Relaxed structures from a DFT study of an O vacancy holding one H in amorphous In-Ga-Zn oxide (In:Ga:Zn = 1:1:2)

They can include metastable forms and reference structures, such as a clean host or a free molecule. Learned potentials proposed many of the starting structures, and made any amorphous part.

A periodic cell (Ga18HIn18O89Zn36, charge -1), relaxed in HSE06:
162
Lattice="12.7268 0 0 0 12.7268 0 0 0 12.7268" pbc="T T T"
O 2.508 8.8 0.003
O 5.351 9.986 0.099
In 4.435 2.42 0.343
O 4.492 0.291 0.544
Zn 10.529 9.719 0.524
Ga 2.164 4.993 0.724
O 3.568 6.229 0.722
Ga 10.558 2.351 0.791
Zn 7.814 0.965 0.909
In 5.7 5.808 0.927
Zn 0.479 0.319 1.026
O 11.16 0.438 0.961
O 12.1 8.589 1.022
O 7.833 4.933 1.124
Ga 9.643 5.453 1.117
O 1.125 11.312 1.242
Zn 8.011 10.854 1.292
O 10.921 4.12 1.401
O 0.609 2.165 1.504
Zn 2.58 7.817 1.581
O 6.403 1.971 1.774
In 5.283 9.597 2.188
O 5.899 7.628 2.296
O 10.709 10.699 2.296
O 8.592 12.414 2.32
O 3.75 2.4 2.361
Zn 6.982 3.651 2.549
O 1.72 4.692 2.49
O 9.427 6.561 2.545
O 6.092 11.432 2.507
In 4.965 0.603 2.63
Ga 10.452 12.606 2.6
O 10.216 1.94 2.715
In 12.524 3.757 2.733
O 3.317 9.773 2.692
Ga 2.132 11.187 2.716
Zn 7.809 7.515 2.831
O 8.122 9.411 2.784
O 5.485 4.904 2.873
Zn 12.592 8.954 2.865
Zn 1.951 1.8 2.962
O 1.485 7.838 3.161
O 2.861 0.027 3.31
Ga 9.791 9.762 3.56
In 3.668 4.057 3.767
O 12.12 5.537 3.841
Ga 10.662 6.658 3.862
O 11.015 8.434 3.927
Zn 1.429 6.083 4.02
O 0.897 10.443 3.954
Ga 9.284 2.406 4.181
O 7.954 3.672 4.242
In 5.263 6.773 4.2
In 7.37 11.818 4.179
O 11.441 12.638 4.175
O 0.629 2.58 4.295
O 3.405 6.096 4.326
O 5.541 0.469 4.65
In 2.58 9.04 4.648
O 8.211 0.942 4.741
O 7.254 7.014 4.788
O 4.624 8.584 4.964
O 9.069 10.594 5.019
Ga 12.482 11.418 5.08
Zn 3.682 12.656 5.22
Zn 12.094 1.51 5.367
Zn 8.101 5.258 5.359
O 9.946 5.917 5.361
Zn 7.581 8.873 5.524
Zn 6.662 1.88 5.605
O 6.556 10.485 5.567
O 10.352 2.465 5.715
O 3.369 10.841 5.678
O 1.181 5.322 5.917
Zn 11.952 5.349 5.912
H 5.603 3.098 6.011
In 2.012 3.386 5.988
O 11.741 10.069 6.08
O 0.474 12.696 6.143
Ga 4.907 9.998 6.152
O 1.606 8.273 6.267
Zn 9.257 0.815 6.367
O 3.012 1.316 6.372
Ga 0.008 8.797 6.941
O 11.696 7.269 7.032
O 8.76 8.576 7.037
In 9.889 10.354 7.026
Zn 4.548 2.408 7.125
Zn 2.121 6.571 7.077
Zn 9.662 6.773 7.078
O 10.26 12.308 7.232
Ga 1.528 0.792 7.348
O 7.901 1.876 7.279
O 0.558 2.382 7.333
Zn 9.597 3.441 7.437
O 8.351 5.004 7.359
O 11.354 4.667 7.603
O 3.972 6.562 7.635
O 3.239 3.636 7.848
O 5.106 9.629 7.917
O 5.335 0.999 8.196
Ga 4.07 5.065 8.629
Ga 11.82 6.3 8.646
O 0.273 9.52 8.586
Ga 7.135 1.021 8.709
Zn 4.999 7.856 8.657
Zn 10.671 0.353 8.863
O 5.762 4.374 8.95
Ga 7.361 5.298 8.922
O 1.016 6.578 8.874
O 6.833 7.063 8.913
O 2.213 0.176 8.954
O 10.373 2.331 8.967
In 12.221 3.299 8.97
O 7.422 11.976 9.049
O 9.966 6.917 9.126
Zn 6.001 10.708 9.145
In 8.443 8.368 9.154
O 9.802 10.028 9.259
O 12.201 12.192 9.639
In 4.104 0.42 9.681
In 1.598 8.471 9.769
Zn 11.636 9.909 9.989
O 11.788 5.165 10.133
O 7.33 1.988 10.244
O 3.652 8.275 10.175
O 1.045 3.336 10.306
O 3.312 5.321 10.33
O 7.157 9.553 10.301
Ga 1.172 12.134 10.268
Zn 5.856 3.188 10.449
O 8.294 4.693 10.449
O 9.659 0.145 10.61
Zn 2.916 3.421 10.608
Zn 1.056 5.401 10.561
Zn 9.252 2.123 10.687
Zn 9.966 5.635 10.69
O 4.778 11.486 10.671
O 1.872 10.541 10.799
In 8.489 11.187 10.773
O 4.262 2.073 10.856
O 12.666 8.334 11.036
Zn 4.028 6.807 11.469
Zn 3.684 9.797 11.509
In 11.456 0.093 11.614
O 0.908 0.5 11.766
O 11.41 2.277 11.823
O 11.556 10.722 11.873
Zn 6.832 8.737 12.03
Zn 0.672 2.532 12.101
O 5.91 7.081 12.063
Zn 7.692 3.922 12.175
O 5.699 3.955 12.356
O 10.236 6.407 12.428
Ga 5.526 11.812 12.387
O 7.314 12.161 12.435
O 0.866 5.783 12.453
Zn 12.099 7.035 12.459
In 0.689 9.793 12.524
O 8.68 9.759 12.537
O 2.587 3.41 12.609
O 8.847 2.368 12.706

A periodic cell (Ga18In18O90Zn36), relaxed in r2SCAN:
162
Lattice="12.7268 0 0 0 12.7268 0 0 0 12.7268" pbc="T T T"
O 2.633 3.389 0.004
O 5.32 10.021 0.085
In 4.497 2.432 0.412
Zn 10.528 9.715 0.501
O 4.448 0.302 0.585
Ga 10.597 2.396 0.686
Ga 2.145 4.979 0.835
O 3.569 6.207 0.813
O 11.144 0.481 0.895
Zn 7.801 0.996 0.874
In 5.723 5.847 0.901
Zn 0.481 0.277 1.043
O 7.872 4.941 1.04
O 12.104 8.564 1.036
Ga 9.662 5.492 1.089
O 1.12 11.268 1.243
O 10.957 4.162 1.289
Zn 8.033 10.893 1.27
O 0.607 2.1 1.591
Zn 2.616 7.83 1.623
O 6.367 2.005 1.754
In 5.297 9.615 2.174
O 10.683 10.712 2.252
O 8.614 12.493 2.268
O 5.834 7.638 2.373
O 6.154 11.447 2.439
O 3.746 2.375 2.541
Zn 7.149 3.669 2.457
O 1.631 4.588 2.546
Ga 10.473 12.616 2.541
O 9.381 6.527 2.567
In 4.95 0.528 2.662
O 10.406 2.044 2.732
O 8.136 9.392 2.712
O 3.32 9.756 2.731
Ga 2.12 11.169 2.726
In 12.42 3.681 2.797
O 5.681 4.952 2.827
Zn 7.768 7.505 2.856
Zn 12.633 8.808 2.875
Zn 1.913 1.802 3.053
O 1.563 7.712 3.235
O 2.821 0.013 3.347
Ga 9.789 9.743 3.523
In 4.202 3.867 3.849
O 12.079 5.488 3.885
Ga 10.63 6.627 3.874
O 11.015 8.409 3.909
O 0.859 10.373 3.933
Zn 1.533 5.905 4.024
O 11.469 12.627 4.113
Ga 9.356 2.407 4.165
O 8.053 3.692 4.165
In 7.386 11.816 4.171
In 5.208 6.733 4.268
O 0.69 2.61 4.466
O 3.492 5.651 4.516
O 5.518 0.392 4.673
O 8.235 0.961 4.685
In 2.49 9.073 4.71
O 7.229 6.983 4.804
O 9.05 10.592 4.986
Ga 12.432 11.359 5.046
O 4.427 8.414 5.141
O 6.452 10.33 5.328
Zn 3.627 12.71 5.289
Zn 12.046 1.424 5.364
Zn 6.645 1.96 5.434
Zn 8.071 5.226 5.353
O 9.917 5.917 5.395
O 5.243 3.246 5.516
Zn 7.571 8.818 5.515
O 10.379 2.463 5.735
O 3.353 10.867 5.696
O 1.173 5.3 5.944
Zn 11.906 5.382 5.937
Ga 4.868 9.947 6.134
O 11.677 10.04 6.071
O 0.452 12.631 6.105
O 2.801 1.435 6.33
O 1.543 8.27 6.336
Zn 9.156 0.887 6.411
In 1.612 3.348 6.386
O 11.666 7.22 7.049
O 8.726 8.594 7.041
Ga 12.654 8.781 6.974
In 9.834 10.396 7.029
Zn 4.416 2.509 7.087
Zn 2.103 6.576 7.106
Zn 9.623 6.798 7.092
O 7.746 1.95 7.17
O 10.248 12.363 7.159
O 8.361 5.006 7.35
Ga 1.422 0.665 7.414
Zn 9.692 3.523 7.416
O 0.365 2.19 7.625
O 11.461 4.596 7.666
O 3.938 6.594 7.666
O 3.097 3.703 7.898
O 5.157 9.621 7.892
O 5.215 1.062 8.089
Ga 7.018 1.058 8.593
O 0.18 9.527 8.618
Ga 4.012 5.105 8.672
Ga 11.811 6.241 8.676
Zn 4.992 7.869 8.68
Zn 10.657 0.38 8.81
O 2.265 0.025 8.912
O 5.701 4.353 8.903
Ga 7.315 5.273 8.875
O 1 6.55 8.897
O 6.803 7.045 8.912
O 10.217 2.346 8.972
O 7.385 12.016 8.951
O 9.954 6.931 9.132
Zn 5.961 10.75 9.129
In 8.395 8.372 9.164
In 12.085 3.218 9.308
O 9.774 10.04 9.26
O 12.269 12.412 9.579
In 4.105 0.475 9.677
In 1.588 8.479 9.737
Zn 11.548 9.726 10.048
O 7.192 1.939 10.195
O 11.743 5.181 10.231
O 3.649 8.309 10.161
O 7.108 9.593 10.287
Ga 1.192 12.118 10.282
Zn 5.807 3.23 10.449
O 1.087 3.384 10.412
O 8.27 4.676 10.399
O 3.315 5.372 10.401
O 9.658 0.154 10.572
Zn 9.082 2.069 10.615
Zn 1.066 5.429 10.608
Zn 2.952 3.487 10.73
Zn 9.896 5.686 10.705
In 8.451 11.227 10.73
O 4.765 11.52 10.667
O 1.859 10.506 10.813
O 4.247 2.09 10.909
O 12.659 8.28 11.045
Zn 3.693 9.817 11.499
In 11.48 0.1 11.558
Zn 3.93 6.908 11.561
O 11.516 2.307 11.734
O 0.972 0.475 11.803
O 11.572 10.708 11.828
Zn 6.844 8.79 12.04
Zn 7.698 3.938 12.115
O 5.861 7.172 12.079
Zn 0.776 2.493 12.182
O 5.706 3.986 12.345
O 10.201 6.508 12.415
Ga 5.503 11.85 12.386
O 7.293 12.207 12.403
O 0.896 5.79 12.503
Zn 12.099 6.986 12.474
In 0.703 9.746 12.528
O 8.674 9.791 12.503
O 8.86 2.367 12.645
O 2.549 8.726 12.715

A periodic cell (Ga18HIn18O89Zn36, charge +1), relaxed in r2SCAN:
162
Lattice="12.7268 0 0 0 12.7268 0 0 0 12.7268" pbc="T T T"
O 2.628 3.414 0.03
O 5.322 9.973 0.2
In 4.48 2.448 0.476
Zn 10.769 9.887 0.492
O 4.421 0.308 0.573
Ga 10.581 2.446 0.656
O 11.169 0.537 0.903
Zn 7.816 0.972 0.851
Ga 2.11 4.992 0.874
In 5.639 5.825 0.929
O 3.528 6.199 0.926
Zn 0.575 0.29 1.033
O 7.904 5.008 0.971
Ga 9.69 5.556 1.047
O 12.218 8.621 1.024
O 10.958 4.202 1.23
Zn 8.145 10.893 1.166
O 1.222 11.272 1.186
O 0.637 2.109 1.564
Zn 2.733 7.902 1.671
O 6.421 1.966 1.77
Zn 7.165 3.683 2.24
O 10.821 10.758 2.317
O 6.2 11.566 2.274
O 8.698 12.493 2.268
O 5.825 7.625 2.362
O 1.517 4.576 2.535
In 5.461 9.666 2.471
O 3.852 2.441 2.612
O 9.384 6.527 2.567
O 8.196 9.39 2.578
Ga 10.551 12.641 2.551
In 4.903 0.528 2.672
O 10.454 2.138 2.744
O 3.372 9.725 2.712
Ga 2.18 11.161 2.703
In 12.347 3.678 2.799
O 5.755 4.903 2.842
Zn 7.759 7.492 2.801
Zn 12.681 8.76 2.9
Zn 1.994 2.02 3.043
O 2.807 0.035 3.312
O 1.626 7.646 3.284
Ga 9.804 9.764 3.474
O 11.99 5.445 3.925
Ga 10.615 6.643 3.885
O 11.022 8.429 3.9
O 0.89 10.391 3.917
Zn 1.782 5.77 4.035
In 7.417 11.882 4.038
O 8.156 3.871 4.103
Ga 9.389 2.406 4.166
In 5.169 6.62 4.209
O 11.496 12.7 4.161
In 4.701 3.501 4.271
O 0.648 2.64 4.447
H 7.347 3.488 4.527
O 8.172 1.079 4.64
O 3.663 5.279 4.617
O 5.535 0.229 4.68
In 2.472 9.06 4.715
O 6.275 10.107 4.704
O 7.192 7.039 4.768
O 8.972 10.592 4.949
Ga 12.511 11.433 5.035
O 4.346 8.266 5.163
Zn 3.445 0.006 5.283
Zn 12.075 1.495 5.374
Zn 7.587 8.887 5.422
Zn 6.397 1.786 5.503
Zn 8.063 5.495 5.534
O 9.909 6.049 5.469
O 3.409 10.858 5.632
O 3.255 1.918 5.705
O 10.342 2.5 5.76
O 1.254 5.284 5.933
Zn 12.006 5.4 5.904
Ga 4.912 9.881 5.971
O 11.707 10.142 6.078
O 0.648 12.679 6.096
In 1.71 3.283 6.302
Zn 9.061 0.979 6.424
O 1.624 8.369 6.447
Zn 9.812 7.115 7.028
O 11.778 7.319 7.037
O 8.682 8.726 7.006
Ga 12.716 8.909 6.997
In 9.838 10.495 7.009
O 7.485 1.759 7.133
Zn 2.124 6.591 7.088
O 10.258 12.473 7.095
Zn 4.349 2.331 7.285
O 8.252 4.839 7.332
Zn 9.786 3.658 7.383
O 0.331 2.245 7.56
O 11.511 4.674 7.633
O 3.955 6.551 7.663
O 5.465 9.591 7.687
Ga 0.745 0.47 7.835
O 3.135 3.648 7.925
O 5.104 0.877 8.218
Zn 5.025 7.878 8.557
O 0.214 9.659 8.645
Ga 6.926 0.946 8.662
Ga 4.002 5.091 8.709
Ga 11.86 6.294 8.651
Zn 10.497 0.439 8.804
O 2.2 0.017 8.927
O 10.2 2.425 8.936
Ga 7.308 5.248 8.874
O 1.032 6.594 8.884
O 6.833 7.035 8.872
O 5.687 4.339 8.962
O 7.436 11.937 8.956
O 9.982 6.987 9.055
In 8.382 8.397 9.139
Zn 5.956 10.706 9.136
O 9.802 10.056 9.226
In 12.086 3.276 9.294
O 12.37 12.637 9.273
In 1.637 8.521 9.671
In 3.973 0.396 9.853
O 3.711 8.369 10.062
Zn 11.529 9.647 10.059
O 7.188 1.917 10.186
O 11.757 5.233 10.201
O 7.121 9.565 10.347
Ga 1.13 12.051 10.317
O 1.074 3.389 10.415
O 8.324 4.677 10.368
O 3.252 5.385 10.408
Zn 5.787 3.183 10.487
O 9.691 0.204 10.553
Zn 9.068 2.159 10.586
Zn 1.081 5.452 10.597
Zn 9.915 5.748 10.669
In 8.491 11.232 10.748
O 4.825 11.458 10.716
Zn 2.938 3.493 10.768
O 1.945 10.509 10.802
O 4.216 2.085 10.949
O 12.698 8.298 11.015
Zn 3.748 9.821 11.483
In 11.475 0.197 11.57
Zn 3.747 6.943 11.592
O 0.915 0.498 11.746
O 11.498 2.358 11.702
O 11.845 10.848 11.669
Zn 6.38 8.695 11.849
O 5.706 6.993 11.984
Zn 7.697 3.997 12.072
Zn 0.757 2.557 12.212
O 5.723 3.95 12.38
O 10.232 6.573 12.377
O 9.064 10.06 12.423
O 7.307 12.198 12.385
O 0.906 5.809 12.487
Zn 12.13 7.016 12.46
In 0.835 9.721 12.501
Ga 5.529 11.798 12.515
O 8.848 2.387 12.632
O 2.637 8.597 12.624

A periodic cell (Ga18HIn18O89Zn36, charge +1), relaxed in HSE06:
162
Lattice="12.7268 0 0 0 12.7268 0 0 0 12.7268" pbc="T T T"
O 2.624 3.41 0.031
O 5.328 9.972 0.199
In 4.472 2.45 0.471
Zn 10.783 9.911 0.492
O 4.44 0.319 0.569
Ga 10.566 2.425 0.701
O 11.177 0.506 0.918
Zn 7.805 0.959 0.857
Ga 2.117 4.998 0.856
In 5.632 5.821 0.917
O 3.529 6.205 0.903
Zn 0.552 0.293 1.035
O 7.915 5.01 0.963
O 12.236 8.644 1.024
Ga 9.698 5.544 1.06
Zn 8.154 10.879 1.16
O 1.231 11.283 1.192
O 10.94 4.176 1.292
O 0.63 2.118 1.581
Zn 2.736 7.907 1.663
O 6.417 1.964 1.774
Zn 7.164 3.688 2.22
O 10.804 10.757 2.32
O 6.181 11.559 2.279
O 8.683 12.468 2.272
O 5.814 7.639 2.363
O 1.526 4.614 2.522
In 5.449 9.669 2.461
O 3.856 2.446 2.604
O 9.383 6.529 2.564
O 8.194 9.384 2.577
Ga 10.531 12.639 2.563
In 4.914 0.541 2.662
O 10.404 2.073 2.735
O 3.376 9.738 2.717
Ga 2.183 11.165 2.706
In 12.386 3.708 2.795
O 5.763 4.922 2.817
Zn 7.752 7.49 2.796
Zn 12.684 8.758 2.905
Zn 2 2.001 3.041
O 2.819 0.037 3.302
O 1.64 7.661 3.284
Ga 9.799 9.757 3.47
O 11.977 5.445 3.927
Ga 10.604 6.639 3.885
O 11.016 8.422 3.887
O 0.898 10.401 3.924
Zn 1.822 5.783 4.032
In 7.408 11.859 4.028
O 8.155 3.85 4.094
Ga 9.37 2.379 4.164
In 4.728 3.518 4.238
In 5.178 6.64 4.2
O 11.493 12.684 4.164
O 0.649 2.652 4.44
H 7.338 3.486 4.499
O 8.165 1.044 4.637
O 3.7 5.287 4.597
O 5.528 0.215 4.658
In 2.479 9.069 4.711
O 6.275 10.107 4.715
O 7.186 7.034 4.766
O 8.968 10.574 4.945
Ga 12.512 11.43 5.043
O 4.345 8.27 5.157
Zn 3.474 0.002 5.263
Zn 12.074 1.491 5.346
Zn 7.59 8.883 5.421
Zn 6.396 1.762 5.486
Zn 8.062 5.482 5.529
O 9.895 6.061 5.465
O 3.409 10.853 5.635
O 3.248 1.907 5.729
O 10.327 2.478 5.75
O 1.279 5.276 5.924
Zn 12.032 5.419 5.896
Ga 4.909 9.879 5.971
O 11.712 10.141 6.087
O 0.619 12.685 6.11
In 1.724 3.283 6.29
Zn 9.046 0.965 6.417
O 1.616 8.364 6.419
Zn 9.82 7.117 7.026
O 11.786 7.317 7.029
O 8.687 8.729 7.009
Ga 12.724 8.904 6.995
In 9.844 10.48 7.002
O 7.466 1.739 7.128
Zn 2.122 6.601 7.094
O 10.203 12.448 7.124
Zn 4.319 2.318 7.312
O 8.244 4.833 7.335
Zn 9.785 3.655 7.38
O 0.365 2.258 7.559
O 11.511 4.68 7.612
O 3.949 6.551 7.68
O 5.449 9.601 7.689
Ga 0.763 0.483 7.838
O 3.129 3.661 7.925
O 5.102 0.887 8.251
Ga 11.859 6.298 8.641
Zn 5.027 7.881 8.551
O 0.222 9.64 8.643
Ga 6.926 0.957 8.673
Ga 4.001 5.09 8.714
Zn 10.518 0.437 8.809
O 10.231 2.425 8.94
Ga 7.311 5.254 8.879
O 1.023 6.611 8.887
O 6.848 7.042 8.869
O 2.203 0.042 8.952
O 5.685 4.358 8.98
O 7.42 11.953 8.995
O 9.991 6.997 9.053
In 8.391 8.398 9.132
Zn 5.963 10.704 9.142
In 12.105 3.293 9.242
O 9.8 10.049 9.219
O 12.383 12.641 9.26
In 1.627 8.524 9.692
In 3.976 0.391 9.87
O 3.692 8.367 10.068
Zn 11.536 9.664 10.056
O 7.212 1.949 10.174
O 11.757 5.222 10.171
O 7.136 9.556 10.343
Ga 1.119 12.066 10.324
O 1.048 3.381 10.415
O 8.322 4.702 10.375
O 3.241 5.373 10.406
Zn 5.783 3.18 10.488
O 9.702 0.19 10.557
Zn 9.095 2.144 10.602
Zn 1.066 5.445 10.593
Zn 9.928 5.754 10.668
In 8.493 11.229 10.747
O 4.816 11.46 10.728
Zn 2.913 3.482 10.769
O 1.932 10.525 10.8
O 4.209 2.086 10.944
O 12.705 8.317 11.026
Zn 3.733 9.827 11.483
In 11.464 0.204 11.589
Zn 3.761 6.936 11.576
O 0.891 0.504 11.75
O 11.856 10.866 11.664
O 11.473 2.348 11.753
Zn 6.392 8.698 11.852
O 5.713 6.996 11.993
Zn 7.705 3.993 12.071
Zn 0.726 2.561 12.215
O 5.724 3.939 12.391
O 10.261 6.539 12.39
O 9.077 10.066 12.41
O 7.304 12.185 12.386
O 0.901 5.801 12.483
Zn 12.145 7.038 12.474
In 0.838 9.745 12.503
Ga 5.531 11.792 12.52
O 8.844 2.377 12.649
O 2.623 8.623 12.63

A periodic cell (Ga18HIn18O89Zn36, charge +1), relaxed in r2SCAN:
162
Lattice="12.7268 0 0 0 12.7268 0 0 0 12.7268" pbc="T T T"
O 2.675 3.401 0.031
O 5.327 10.025 0.047
In 4.534 2.466 0.488
Zn 10.545 9.72 0.496
O 4.46 0.308 0.56
Ga 10.578 2.433 0.67
Zn 7.802 0.994 0.84
Ga 2.169 4.996 0.837
O 3.584 6.228 0.786
O 11.141 0.523 0.885
In 5.724 5.845 0.924
O 7.88 4.989 1.019
Zn 0.491 0.324 1.087
Ga 9.657 5.554 1.081
O 12.117 8.564 1.056
O 10.939 4.202 1.245
O 1.077 11.296 1.223
Zn 8.023 10.887 1.291
O 0.63 2.15 1.549
Zn 2.604 7.82 1.617
O 6.401 1.996 1.747
In 5.272 9.601 2.144
O 10.679 10.723 2.22
O 8.62 12.516 2.256
Zn 7.159 3.688 2.421
O 5.84 7.631 2.362
O 6.175 11.413 2.407
O 1.547 4.64 2.504
Ga 10.479 12.616 2.522
In 4.92 0.485 2.636
O 3.845 2.424 2.599
O 9.383 6.577 2.574
O 10.433 2.076 2.716
O 3.295 9.756 2.687
Ga 2.097 11.172 2.692
In 12.378 3.733 2.769
O 5.671 4.916 2.83
O 8.151 9.408 2.792
Zn 7.755 7.521 2.891
Zn 12.657 8.706 2.919
Zn 1.996 1.989 3.055
O 2.785 0.031 3.27
O 1.632 7.639 3.289
Ga 9.817 9.783 3.546
O 11.995 5.479 3.932
Ga 10.578 6.634 3.927
O 0.875 10.355 3.936
O 11.015 8.424 3.974
Ga 9.351 2.486 4.107
O 8.157 3.839 4.069
Zn 1.761 5.781 4.056
In 7.413 11.82 4.145
O 11.558 12.651 4.05
In 4.607 3.549 4.235
In 5.16 6.641 4.208
O 0.638 2.673 4.409
O 5.54 0.304 4.632
O 3.635 5.353 4.637
O 8.18 1.075 4.659
In 2.537 9.082 4.692
O 7.175 6.916 4.83
O 9.205 10.856 4.921
O 4.505 8.432 5.05
Ga 12.495 11.406 5.035
Zn 3.466 0.039 5.234
Zn 12.068 1.467 5.212
Zn 6.477 1.944 5.253
Zn 8.072 5.225 5.433
O 6.558 10.348 5.4
O 9.875 5.989 5.509
O 3.178 1.93 5.604
Zn 7.395 8.678 5.573
O 3.4 10.909 5.63
O 10.386 2.487 5.696
Zn 12.045 5.419 5.909
O 1.272 5.251 5.953
Ga 4.907 9.993 6.088
O 11.734 10.147 6.138
O 0.563 12.716 6.082
Zn 9.172 0.967 6.306
In 1.673 3.24 6.347
O 1.662 8.342 6.395
Zn 4.507 2.445 6.987
Zn 9.876 7.165 6.973
O 11.83 7.297 7.031
O 8.722 8.722 6.979
Ga 0.044 8.897 6.995
In 9.811 10.517 6.965
O 7.572 1.908 7.145
Zn 2.133 6.578 7.101
O 10.223 12.483 7.173
H 7.696 2.897 7.318
Zn 9.962 3.655 7.332
O 8.177 4.48 7.302
O 11.59 4.665 7.648
O 3.971 6.523 7.648
O 0.341 2.249 7.666
Ga 0.68 0.457 7.831
O 5.195 9.581 7.841
O 3.206 3.575 7.865
O 5.164 0.974 8.053
Ga 4.034 5.026 8.647
Zn 5.006 7.827 8.614
Ga 6.924 0.951 8.655
Ga 11.878 6.28 8.665
O 6.874 6.982 8.75
O 0.239 9.598 8.664
Ga 7.358 5.201 8.839
O 2.188 0.009 8.871
Zn 10.494 0.442 8.86
O 5.729 4.307 8.911
O 1.052 6.575 8.907
O 7.417 11.953 8.91
O 10.217 2.42 8.952
O 9.976 6.935 9.008
In 8.389 8.372 9.099
Zn 5.931 10.709 9.138
O 9.784 10.044 9.233
O 12.367 12.572 9.303
In 12.091 3.255 9.394
In 3.993 0.491 9.654
In 1.623 8.486 9.768
Zn 11.519 9.626 10.036
O 7.215 1.948 10.135
O 11.764 5.234 10.226
O 3.691 8.293 10.153
O 7.121 9.554 10.268
Ga 1.197 12.073 10.307
O 8.328 4.679 10.376
O 3.337 5.34 10.369
Zn 5.8 3.204 10.475
O 1.11 3.396 10.461
O 9.66 0.167 10.591
Zn 9.088 2.158 10.604
Zn 1.131 5.448 10.604
O 4.771 11.547 10.613
Zn 9.918 5.743 10.678
In 8.464 11.195 10.738
Zn 2.984 3.471 10.778
O 1.883 10.493 10.838
O 4.259 2.058 10.919
O 12.647 8.279 11.04
Zn 3.997 6.856 11.516
Zn 3.72 9.773 11.523
In 11.469 0.132 11.576
O 11.498 2.333 11.688
O 11.589 10.743 11.747
O 0.882 0.459 11.759
Zn 6.857 8.77 12.034
Zn 7.706 3.999 12.103
O 5.901 7.14 12.062
Zn 0.774 2.535 12.228
O 5.725 3.988 12.331
Ga 5.503 11.865 12.341
O 10.203 6.562 12.395
O 7.301 12.206 12.36
O 0.924 5.805 12.485
Zn 12.119 6.975 12.481
In 0.692 9.754 12.541
O 8.683 9.798 12.515
O 8.852 2.392 12.616
O 2.522 8.732 12.719

A periodic cell (Ga18HIn18O89Zn36, charge +1), relaxed in HSE06:
162
Lattice="12.7268 0 0 0 12.7268 0 0 0 12.7268" pbc="T T T"
O 2.676 3.396 0.033
O 2.514 8.772 0.013
O 5.33 10.024 0.046
In 4.532 2.469 0.488
Zn 10.56 9.75 0.494
O 4.477 0.319 0.556
Ga 10.562 2.407 0.716
Zn 7.792 0.981 0.849
Ga 2.183 4.999 0.816
O 3.587 6.235 0.768
O 11.15 0.492 0.902
In 5.721 5.845 0.916
O 7.889 4.992 1.015
Zn 0.476 0.328 1.089
Ga 9.667 5.537 1.099
O 12.134 8.589 1.054
O 1.093 11.309 1.226
O 10.922 4.168 1.32
Zn 8.024 10.871 1.284
O 0.625 2.161 1.563
Zn 2.611 7.822 1.61
O 6.394 1.995 1.751
In 5.262 9.609 2.132
O 10.667 10.726 2.227
O 8.599 12.485 2.262
Zn 7.163 3.7 2.408
O 5.824 7.649 2.359
O 6.158 11.408 2.404
O 1.569 4.681 2.49
Ga 10.454 12.617 2.536
In 4.928 0.497 2.626
O 3.85 2.432 2.594
O 9.381 6.571 2.576
O 10.35 1.994 2.702
O 3.305 9.769 2.703
Ga 2.105 11.175 2.693
In 12.432 3.78 2.762
O 5.68 4.937 2.811
O 8.153 9.396 2.777
Zn 7.747 7.517 2.884
Zn 12.659 8.711 2.923
Zn 2.005 1.978 3.052
O 2.796 0.033 3.259
O 1.643 7.657 3.288
Ga 9.809 9.777 3.538
O 11.992 5.492 3.932
Ga 10.571 6.635 3.927
O 0.883 10.37 3.94
O 11.009 8.421 3.961
Ga 9.326 2.452 4.11
O 8.147 3.812 4.072
Zn 1.804 5.803 4.054
In 7.398 11.798 4.135
O 11.541 12.638 4.062
In 4.636 3.564 4.212
In 5.167 6.66 4.198
O 0.635 2.688 4.397
O 5.531 0.288 4.613
O 3.671 5.356 4.621
O 8.166 1.038 4.665
In 2.535 9.092 4.692
O 7.167 6.921 4.822
O 9.177 10.815 4.925
Ga 12.497 11.408 5.039
O 4.479 8.414 5.07
Zn 3.493 0.028 5.214
Zn 12.067 1.47 5.187
Zn 6.474 1.929 5.224
Zn 8.07 5.218 5.422
O 6.534 10.328 5.371
O 9.862 5.998 5.501
O 3.163 1.912 5.624
Zn 7.412 8.684 5.575
O 3.397 10.899 5.639
O 10.369 2.465 5.689
O 1.296 5.252 5.943
Zn 12.071 5.442 5.9
Ga 4.898 9.976 6.086
O 11.739 10.15 6.143
O 0.538 12.722 6.091
Zn 9.153 0.962 6.314
In 1.69 3.249 6.327
O 1.649 8.343 6.377
Zn 4.476 2.423 7.006
Zn 9.878 7.152 6.978
O 11.832 7.297 7.023
O 8.732 8.719 6.984
Ga 0.045 8.895 6.996
In 9.819 10.5 6.955
Zn 2.134 6.593 7.107
O 7.558 1.911 7.15
O 10.146 12.457 7.209
H 7.682 2.893 7.316
Zn 9.956 3.65 7.325
O 8.174 4.486 7.306
O 11.587 4.67 7.625
O 0.379 2.265 7.652
O 3.966 6.525 7.667
Ga 0.709 0.474 7.827
O 5.203 9.588 7.837
O 3.203 3.594 7.853
O 5.166 0.982 8.087
Ga 4.036 5.025 8.65
Zn 5.01 7.834 8.604
Ga 6.928 0.966 8.673
Ga 11.879 6.283 8.654
O 0.241 9.582 8.664
Ga 7.362 5.205 8.846
O 6.891 6.988 8.754
O 2.196 0.029 8.892
Zn 10.521 0.438 8.864
O 5.73 4.325 8.928
O 1.043 6.591 8.909
O 7.397 11.971 8.95
O 10.253 2.418 8.956
O 9.99 6.945 9.012
In 8.4 8.373 9.093
Zn 5.933 10.71 9.145
O 9.781 10.034 9.235
In 12.116 3.271 9.333
O 12.385 12.587 9.282
In 3.999 0.484 9.671
In 1.613 8.491 9.78
Zn 11.523 9.636 10.038
O 7.244 1.979 10.131
O 11.769 5.218 10.194
O 3.671 8.292 10.158
O 7.135 9.55 10.258
Ga 1.184 12.084 10.307
O 8.327 4.701 10.384
O 3.329 5.324 10.365
Zn 5.801 3.201 10.477
O 1.088 3.384 10.461
O 9.674 0.15 10.593
Zn 9.121 2.142 10.623
Zn 1.115 5.441 10.599
O 4.762 11.548 10.624
Zn 9.935 5.74 10.678
In 8.464 11.192 10.734
Zn 2.962 3.459 10.783
O 1.868 10.506 10.83
O 4.256 2.06 10.912
O 12.658 8.294 11.051
Zn 4.014 6.839 11.493
Zn 3.705 9.779 11.52
In 11.459 0.141 11.598
O 11.471 2.322 11.741
O 11.608 10.759 11.742
O 0.859 0.46 11.757
Zn 6.846 8.774 12.016
Zn 7.713 3.995 12.106
O 5.906 7.131 12.066
Zn 0.737 2.539 12.229
O 5.727 3.981 12.343
Ga 5.506 11.862 12.345
O 10.238 6.513 12.411
O 7.297 12.2 12.352
O 0.924 5.797 12.482
Zn 12.136 6.998 12.496
In 0.698 9.778 12.543
O 8.698 9.809 12.498
O 8.848 2.383 12.635
